Relaxed structures from a DFT study of interstitial H near the interface of pseudomorphic Al0.25Ga0.75N on GaN(0001)

They can include metastable forms and reference structures, such as a clean host or a free molecule. Learned potentials proposed many of the starting structures, and made any amorphous part.

A periodic cell (Al40Ga280HN320, charge +1), relaxed in HSE06:
641
Lattice="12.7344 11.0283 0 -12.7344 11.0283 0 0 0 25.7721" pbc="T T T"
N -0.001 1.84 0.71
N -4.777 4.595 0.71
N -1.59 4.595 0.711
N 1.589 4.6 0.711
N 4.777 4.6 0.71
N 0.006 7.349 0.666
N 6.359 7.349 0.666
N -6.368 7.353 0.666
N -3.184 7.355 0.71
N -11.141 10.11 0.71
N -7.962 10.11 0.71
N -4.773 10.108 0.71
N -1.59 10.106 0.71
N 1.598 10.106 0.711
N 4.767 10.105 0.711
N 7.955 10.106 0.71
N 11.138 10.108 0.71
N -9.552 12.872 0.666
N -6.368 12.868 0.71
N -3.184 12.866 0.666
N -0.002 12.869 0.71
N 3.183 12.865 0.666
N 6.367 12.869 0.71
N 9.549 12.866 0.666
N -4.779 15.623 0.711
N -1.592 15.623 0.71
N 1.589 15.622 0.71
N 4.777 15.622 0.71
N -3.185 18.384 0.71
N -0.001 18.381 0.666
N 3.183 18.383 0.71
N 3.182 7.354 0.963
Ga -3.186 3.67 1.337
Ga 3.183 3.67 1.345
Ga -4.783 6.437 1.336
Ga -1.596 6.435 1.339
Ga -9.552 9.19 1.349
Ga -6.368 9.185 1.336
Ga -0.001 9.185 1.344
Ga 6.366 9.185 1.344
Ga -11.138 11.949 1.337
Ga -7.965 11.949 1.337
Ga -4.77 11.949 1.337
Ga 11.136 11.949 1.337
Ga -1.598 11.95 1.337
Ga 1.593 11.958 1.339
Ga 4.773 11.958 1.339
Ga 7.963 11.95 1.337
Ga -3.183 14.698 1.337
Ga -0.001 14.707 1.349
Ga 3.183 14.701 1.336
Ga 6.367 14.707 1.349
Ga -4.773 17.463 1.338
Ga -1.586 17.465 1.336
Ga 1.587 17.465 1.335
Ga 4.779 17.465 1.335
Ga -0.001 20.213 1.336
Ga -0.006 3.669 1.352
Ga 1.531 6.405 1.404
Ga 4.833 6.405 1.402
Ga -3.185 9.191 1.35
Ga 9.55 9.191 1.35
Ga 3.183 9.254 1.417
Ga -6.363 14.698 1.352
N -3.184 3.674 3.293
N 0 3.676 3.302
N 3.183 3.677 3.299
N -4.778 6.435 3.292
N -1.591 6.435 3.294
N 1.579 6.428 3.336
N 4.786 6.429 3.334
N -9.552 9.191 3.3
N -6.368 9.189 3.292
N -3.183 9.19 3.301
N 0.002 9.187 3.298
N 3.183 9.202 3.344
N 6.364 9.187 3.298
N 9.549 9.19 3.3
N -11.141 11.95 3.292
N -7.962 11.95 3.292
N -4.774 11.948 3.292
N -1.594 11.948 3.293
N 1.592 11.948 3.294
N 4.774 11.948 3.294
N 7.96 11.948 3.293
N 11.14 11.948 3.292
N -6.369 14.704 3.302
N -3.185 14.703 3.292
N -0.001 14.705 3.3
N 3.183 14.701 3.292
N 6.367 14.705 3.3
N -4.779 17.464 3.294
N -1.591 17.463 3.292
N 1.589 17.463 3.292
N 4.776 17.463 3.292
N -0.001 20.217 3.292
Ga -0.002 1.835 3.934
Ga -4.775 4.596 3.932
Ga -1.594 4.595 3.935
Ga -6.369 7.353 3.934
Ga -3.187 7.352 3.933
Ga -11.144 10.109 3.931
Ga -7.959 10.109 3.931
Ga -4.778 10.11 3.932
Ga -1.594 10.111 3.935
Ga 7.959 10.111 3.935
Ga 11.143 10.11 3.932
Ga -9.552 12.864 3.938
Ga -6.367 12.863 3.934
Ga -3.185 12.867 3.935
Ga -0.002 12.868 3.933
Ga 3.183 12.868 3.937
Ga 6.368 12.868 3.933
Ga 9.55 12.867 3.935
Ga -4.775 15.624 3.934
Ga -1.594 15.625 3.932
Ga 1.592 15.625 3.931
Ga 4.774 15.625 3.931
Ga -3.182 18.38 3.933
Ga 0 18.381 3.934
Ga 3.183 18.38 3.93
Ga 1.589 4.585 3.955
Ga 4.776 4.585 3.955
Ga -0.012 7.356 3.958
Ga 3.183 7.351 3.957
Ga 6.377 7.356 3.958
Ga 1.582 10.118 3.955
Ga 4.784 10.118 3.955
N -0.001 1.838 5.888
N -4.776 4.596 5.887
N -1.592 4.596 5.889
N 1.591 4.592 5.903
N 4.774 4.592 5.903
N -6.368 7.352 5.888
N -3.185 7.352 5.888
N -0.004 7.354 5.905
N 3.183 7.352 5.904
N 6.369 7.354 5.904
N -11.144 10.11 5.886
N -7.959 10.11 5.886
N -4.776 10.109 5.887
N -1.592 10.11 5.889
N 1.588 10.111 5.903
N 4.778 10.111 5.903
N 7.958 10.11 5.889
N 11.142 10.109 5.887
N -9.552 12.866 5.891
N -6.368 12.866 5.888
N -3.184 12.867 5.889
N -0.001 12.866 5.888
N 3.183 12.866 5.891
N 6.366 12.866 5.888
N 9.55 12.867 5.889
N -4.777 15.624 5.889
N -1.593 15.624 5.887
N 1.591 15.624 5.886
N 4.774 15.624 5.886
N -3.184 18.38 5.888
N -0.001 18.381 5.888
N 3.183 18.38 5.886
Ga -3.185 3.677 6.526
Ga -0.004 3.674 6.532
Ga 3.183 3.672 6.538
Ga -4.777 6.433 6.525
Ga -1.597 6.432 6.533
Ga 1.589 6.432 6.537
Ga 4.776 6.432 6.537
Ga -9.552 9.19 6.523
Ga -6.368 9.191 6.524
Ga -3.185 9.19 6.526
Ga -0.005 9.193 6.538
Ga 3.183 9.193 6.537
Ga 6.37 9.193 6.538
Ga 9.551 9.19 6.526
Ga -11.144 11.946 6.526
Ga -7.959 11.946 6.526
Ga -4.776 11.946 6.525
Ga -1.593 11.948 6.527
Ga 7.958 11.948 6.527
Ga 11.142 11.946 6.525
Ga 1.59 11.951 6.532
Ga 4.776 11.951 6.532
Ga -6.365 14.702 6.532
Ga -3.184 14.705 6.526
Ga -0.001 14.706 6.525
Ga 3.183 14.706 6.525
Ga 6.366 14.706 6.525
Ga -4.772 17.46 6.532
Ga -1.592 17.462 6.525
Ga 1.592 17.462 6.523
Ga 4.774 17.462 6.523
Ga -0.001 20.219 6.524
N -3.185 3.677 8.48
N -0.002 3.676 8.488
N 3.183 3.676 8.489
N -4.776 6.433 8.479
N -1.594 6.433 8.486
N 1.591 6.433 8.489
N 4.775 6.433 8.489
N -9.552 9.19 8.48
N -6.368 9.191 8.479
N -3.184 9.19 8.483
N -0.002 9.191 8.489
N 3.183 9.191 8.492
N 6.367 9.191 8.489
N 9.55 9.19 8.483
N -11.144 11.947 8.481
N -7.96 11.947 8.481
N -4.776 11.947 8.48
N -1.592 11.947 8.481
N 1.591 11.949 8.485
N 4.775 11.949 8.485
N 7.958 11.947 8.481
N 11.142 11.947 8.48
N -6.367 14.704 8.488
N -3.184 14.705 8.48
N -0.001 14.705 8.482
N 3.183 14.705 8.48
N 6.366 14.705 8.482
N -4.775 17.461 8.485
N -1.593 17.462 8.479
N 1.591 17.462 8.478
N 4.774 17.462 8.478
N -0.001 20.219 8.479
Ga -0.001 1.835 9.119
Ga -4.776 4.596 9.117
Ga -1.595 4.595 9.121
Ga 1.591 4.595 9.124
Ga 4.774 4.595 9.124
Ga -6.369 7.352 9.113
Ga -3.186 7.351 9.119
Ga -0.002 7.352 9.121
Ga 3.183 7.351 9.125
Ga 6.368 7.352 9.121
Ga -11.144 10.109 9.116
Ga -7.959 10.109 9.116
Ga -4.778 10.11 9.117
Ga -1.593 10.111 9.121
Ga 1.589 10.112 9.124
Ga 4.776 10.112 9.124
Ga 7.959 10.111 9.121
Ga 11.143 10.11 9.117
Ga -9.552 12.864 9.118
Ga -6.368 12.864 9.119
Ga -3.185 12.867 9.115
Ga -0.002 12.867 9.119
Ga 3.183 12.869 9.118
Ga 6.367 12.867 9.119
Ga 9.55 12.867 9.115
Ga -4.774 15.623 9.121
Ga -1.593 15.625 9.117
Ga 1.592 15.625 9.116
Ga 4.773 15.625 9.116
Ga -3.183 18.38 9.119
Ga 0 18.381 9.113
Ga 3.183 18.379 9.115
N -0.001 1.835 11.075
N -4.774 4.597 11.073
N -1.595 4.597 11.077
N 1.593 4.597 11.08
N 4.772 4.597 11.08
N -3.185 7.35 11.075
N 3.183 7.35 11.081
N -6.368 7.352 11.067
N -0.001 7.352 11.075
N 6.366 7.352 11.075
N -11.146 10.11 11.073
N -7.958 10.11 11.073
N -4.779 10.111 11.073
N -1.591 10.111 11.077
N 1.589 10.111 11.08
N 4.777 10.111 11.08
N 7.956 10.111 11.077
N 11.145 10.111 11.073
N -9.552 12.866 11.072
N -6.368 12.863 11.075
N -3.185 12.867 11.068
N -0.001 12.864 11.075
N 3.183 12.867 11.072
N 6.367 12.864 11.075
N 9.55 12.867 11.068
N -4.774 15.625 11.077
N -1.595 15.625 11.073
N 1.593 15.625 11.073
N 4.772 15.625 11.073
N -3.184 18.378 11.075
N -0.001 18.381 11.067
N 3.183 18.378 11.072
Ga -3.186 3.674 11.711
Ga -0.001 3.675 11.702
Ga 3.183 3.673 11.715
Ga -4.779 6.434 11.71
Ga -1.592 6.435 11.713
Ga 1.589 6.434 11.716
Ga 4.777 6.434 11.716
Ga -9.552 9.19 11.698
Ga -6.368 9.188 11.71
Ga -3.186 9.191 11.7
Ga -0.001 9.189 11.715
Ga 3.183 9.191 11.705
Ga 6.367 9.189 11.715
Ga 9.551 9.191 11.7
Ga -11.142 11.947 11.711
Ga -7.961 11.947 11.711
Ga -4.774 11.948 11.711
Ga -1.595 11.95 11.711
Ga 1.593 11.95 11.713
Ga 4.773 11.95 11.713
Ga 7.961 11.95 11.711
Ga 11.139 11.948 11.711
Ga -6.367 14.704 11.702
Ga -3.183 14.702 11.711
Ga 0 14.706 11.699
Ga 3.183 14.704 11.711
Ga 6.366 14.706 11.699
Ga -4.777 17.463 11.713
Ga -1.59 17.463 11.71
Ga 1.589 17.463 11.71
Ga 4.776 17.463 11.71
Ga 0 20.216 11.71
N -9.552 9.19 13.647
N -3.185 9.191 13.648
N 9.551 9.191 13.648
N 0 14.706 13.647
N 6.366 14.706 13.647
N -3.185 3.641 13.672
N 3.183 3.642 13.678
N -0.001 3.676 13.651
N -4.807 6.451 13.671
N -1.563 6.451 13.675
N 1.562 6.451 13.679
N 4.804 6.451 13.679
N -6.368 9.155 13.671
N -0.001 9.156 13.678
N 3.183 9.19 13.655
N 6.366 9.156 13.678
N -11.114 11.964 13.672
N -7.99 11.964 13.672
N -4.746 11.965 13.672
N -1.623 11.966 13.672
N 1.621 11.965 13.675
N 4.745 11.965 13.675
N 7.989 11.966 13.672
N 11.111 11.965 13.672
N -6.368 14.704 13.651
N -3.183 14.67 13.671
N 3.183 14.671 13.671
N -4.806 17.479 13.675
N -1.562 17.479 13.671
N 1.561 17.479 13.671
N 4.804 17.479 13.671
N -0.001 20.184 13.671
Ga -0.001 1.838 14.286
Ga -4.778 4.595 14.286
Ga -1.593 4.593 14.285
Ga 1.588 4.594 14.289
Ga 4.777 4.594 14.289
Al -6.369 7.353 14.272
Ga -3.187 7.355 14.285
Al -0.001 7.352 14.276
Ga 3.183 7.354 14.292
Al 6.367 7.352 14.276
Ga -11.142 10.107 14.286
Ga -7.962 10.107 14.286
Ga -4.776 10.108 14.286
Ga -1.597 10.11 14.285
Ga 1.593 10.11 14.289
Ga 4.773 10.11 14.289
Ga 7.962 10.11 14.285
Ga 11.141 10.108 14.286
Al -9.552 12.863 14.272
Ga -6.368 12.866 14.285
Al -3.185 12.867 14.272
Ga -0.002 12.87 14.285
Al 3.183 12.869 14.272
Ga 6.368 12.87 14.285
Al 9.55 12.867 14.273
Ga -4.776 15.622 14.285
Ga -1.59 15.623 14.286
Ga 1.59 15.624 14.286
Ga 4.776 15.624 14.286
Ga -3.182 18.383 14.285
Al 0 18.381 14.272
Ga 3.183 18.382 14.286
N -0.001 1.871 16.243
N -4.807 4.579 16.243
N -1.565 4.576 16.242
N -6.369 7.353 16.168
N -3.186 7.388 16.243
N 0 7.351 16.175
N 6.366 7.351 16.175
N -11.113 10.091 16.244
N -7.99 10.091 16.244
N -4.747 10.092 16.243
N -1.626 10.094 16.242
N 7.991 10.094 16.242
N 11.113 10.092 16.243
N -9.552 12.863 16.167
N -6.368 12.899 16.243
N -3.185 12.867 16.169
N -0.002 12.903 16.243
N 3.183 12.87 16.167
N 6.368 12.903 16.243
N 9.551 12.867 16.169
N -4.804 15.605 16.242
N -1.562 15.607 16.243
N 1.561 15.607 16.243
N 4.805 15.607 16.243
N -3.182 18.416 16.243
N 0 18.381 16.168
N 3.183 18.416 16.243
N 1.56 4.579 16.25
N 4.806 4.579 16.25
N 3.183 7.387 16.256
N 1.623 10.093 16.251
N 4.743 10.093 16.251
Ga -3.187 3.668 16.844
Al -0.006 3.672 16.836
Ga 3.183 3.661 16.836
Ga -4.786 6.438 16.844
Ga -1.592 6.435 16.839
Ga 1.584 6.437 16.849
Ga 4.782 6.437 16.849
Al -9.552 9.189 16.841
Ga -6.369 9.181 16.845
Al -3.187 9.191 16.84
Ga -0.006 9.185 16.837
Al 3.183 9.191 16.847
Ga 6.371 9.186 16.837
Al 9.552 9.191 16.84
Ga -11.137 11.948 16.844
Ga -7.966 11.948 16.844
Ga -4.768 11.95 16.844
Ga -1.601 11.953 16.843
Ga 1.598 11.959 16.839
Ga 4.768 11.959 16.839
Ga 7.966 11.953 16.843
Ga 11.134 11.95 16.844
Al -6.363 14.701 16.836
Ga -3.182 14.696 16.844
Al 0 14.707 16.84
Ga 3.183 14.7 16.845
Al 6.366 14.707 16.84
Ga -4.777 17.463 16.839
Ga -1.583 17.466 16.844
Ga 1.584 17.467 16.845
Ga 4.781 17.467 16.845
Ga 0 20.21 16.845
N -0.008 3.671 18.729
N -9.552 9.19 18.735
N -3.186 9.19 18.734
N 9.552 9.19 18.734
N -6.361 14.699 18.729
N -0.001 14.707 18.734
N 6.366 14.708 18.734
N -3.186 3.639 18.803
N 3.183 3.63 18.795
N -1.567 6.449 18.797
N -4.811 6.452 18.803
N 1.561 6.452 18.826
N 4.805 6.452 18.826
N -6.368 9.152 18.803
N -0.007 9.157 18.795
N 3.183 9.187 18.756
N 6.373 9.157 18.795
N -11.112 11.964 18.803
N -7.991 11.964 18.803
N -4.742 11.964 18.803
N -1.625 11.968 18.803
N 1.623 11.975 18.797
N 4.743 11.975 18.797
N 7.991 11.968 18.803
N 11.108 11.964 18.803
N -3.182 14.667 18.803
N 3.183 14.67 18.803
N -4.802 17.477 18.797
N -1.558 17.481 18.803
N 1.559 17.481 18.803
N 4.806 17.481 18.803
N 0 20.181 18.803
Ga -0.003 1.839 19.404
Ga -4.784 4.593 19.406
Ga -1.59 4.59 19.403
Ga 1.581 4.57 19.382
Ga 4.785 4.57 19.381
Al -6.37 7.352 19.405
Ga -3.19 7.36 19.403
Al -0.019 7.359 19.384
Ga 3.183 7.36 19.409
Al 6.385 7.359 19.384
Ga -11.137 10.102 19.406
Ga -7.967 10.102 19.406
Ga -4.771 10.104 19.406
Ga -1.606 10.11 19.403
Ga 1.582 10.12 19.384
Ga 4.784 10.12 19.384
Ga 7.972 10.11 19.403
Ga 11.137 10.104 19.406
Al -9.552 12.857 19.402
Ga -6.365 12.867 19.404
Al -3.185 12.867 19.405
Ga -0.004 12.88 19.403
Al 3.183 12.873 19.402
Ga 6.369 12.88 19.403
Al 9.55 12.867 19.405
Ga -4.778 15.618 19.403
Ga -1.585 15.621 19.406
Ga 1.585 15.622 19.406
Ga 4.781 15.622 19.406
Ga -3.178 18.389 19.403
Al 0.001 18.381 19.405
Ga 3.183 18.388 19.407
N 1.552 4.546 21.342
N 4.814 4.545 21.342
N -6.37 7.353 21.296
N -0.032 7.364 21.274
N 6.397 7.364 21.274
N 1.602 10.112 21.341
N 4.763 10.112 21.341
N -9.552 12.861 21.294
N -3.185 12.867 21.296
N 3.183 12.869 21.295
N 9.551 12.867 21.296
N 0.002 18.381 21.296
N -0.003 1.867 21.364
N -4.807 4.579 21.366
N -1.56 4.577 21.365
N -3.192 7.391 21.364
N -11.111 10.089 21.366
N -7.992 10.089 21.366
N -4.745 10.089 21.365
N -1.629 10.093 21.364
N 7.994 10.093 21.364
N 11.111 10.089 21.365
N -6.365 12.895 21.364
N -0.006 12.91 21.364
N 6.371 12.91 21.364
N -4.808 15.605 21.365
N -1.561 15.607 21.365
N 1.558 15.606 21.366
N 4.807 15.606 21.366
N -3.177 18.42 21.364
N 3.183 18.418 21.366
N 3.183 7.39 21.46
Ga 1.494 6.385 21.879
Ga 4.872 6.385 21.878
Al 3.183 9.283 21.89
Ga -3.188 3.667 21.969
Al -0.013 3.659 21.968
Ga 3.183 3.654 21.962
Ga -4.79 6.439 21.969
Ga -1.608 6.436 21.968
Al -9.552 9.189 21.971
Ga -6.369 9.181 21.969
Al -3.188 9.191 21.969
Ga -0.01 9.191 21.962
Ga 6.375 9.191 21.962
Al 9.554 9.191 21.969
Ga -11.137 11.946 21.968
Ga -7.966 11.946 21.968
Ga -4.766 11.947 21.969
Ga 11.132 11.947 21.969
Ga -1.602 11.955 21.968
Ga 1.591 11.971 21.966
Ga 4.775 11.971 21.966
Ga 7.968 11.955 21.968
Al -6.356 14.687 21.968
Ga -3.181 14.695 21.968
Al -0.002 14.71 21.97
Ga 3.183 14.702 21.969
Al 6.368 14.71 21.97
Ga -4.761 17.464 21.968
Ga -1.579 17.467 21.969
Ga 1.585 17.467 21.969
Ga 4.781 17.467 21.969
Ga 0 20.209 21.969
Ga 3.184 7.353 23.787
N 3.183 9.24 23.802
N -3.184 3.637 23.926
N 3.183 3.641 23.921
N 0.002 3.678 23.863
N 1.531 6.438 23.871
N 4.836 6.437 23.87
N -4.81 6.454 23.927
N -1.556 6.455 23.925
N 0.004 9.149 23.921
N 6.361 9.149 23.921
N -9.552 9.191 23.864
N -6.368 9.152 23.927
N -3.182 9.19 23.864
N 9.548 9.19 23.864
N -11.109 11.969 23.926
N -7.994 11.969 23.926
N -4.741 11.967 23.926
N -1.626 11.967 23.926
N 1.625 11.966 23.925
N 4.741 11.966 23.925
N 7.992 11.967 23.926
N 11.107 11.967 23.926
N -6.37 14.706 23.863
N -3.185 14.665 23.926
N -0.001 14.705 23.864
N 3.183 14.665 23.926
N 6.367 14.706 23.864
N -4.813 17.483 23.925
N -1.559 17.482 23.926
N 1.557 17.482 23.927
N 4.809 17.482 23.927
N -0.001 20.18 23.927
Ga -0.002 1.84 24.53
Ga -4.781 4.594 24.53
Ga -1.59 4.592 24.53
Ga 1.588 4.583 24.532
Ga 4.778 4.583 24.531
Al -6.369 7.353 24.539
Ga -3.187 7.359 24.53
Al -0.005 7.358 24.538
Al 6.372 7.358 24.538
Ga -11.139 10.106 24.53
Ga -7.964 10.106 24.53
Ga -4.772 10.107 24.53
Ga -1.6 10.109 24.53
Ga 1.586 10.113 24.531
Ga 4.78 10.113 24.531
Ga 7.965 10.109 24.53
Ga 11.138 10.107 24.53
Al -9.552 12.863 24.539
Ga -6.367 12.868 24.529
Al -3.185 12.867 24.539
Ga -0.003 12.875 24.53
Al 3.183 12.869 24.539
Ga 6.369 12.875 24.53
Al 9.55 12.867 24.539
Ga -4.779 15.62 24.53
Ga -1.588 15.622 24.53
Ga 1.587 15.623 24.53
Ga 4.779 15.623 24.53
Ga -3.181 18.387 24.53
Al 0 18.381 24.539
Ga 3.183 18.386 24.53
H 3.176 7.361 25.731
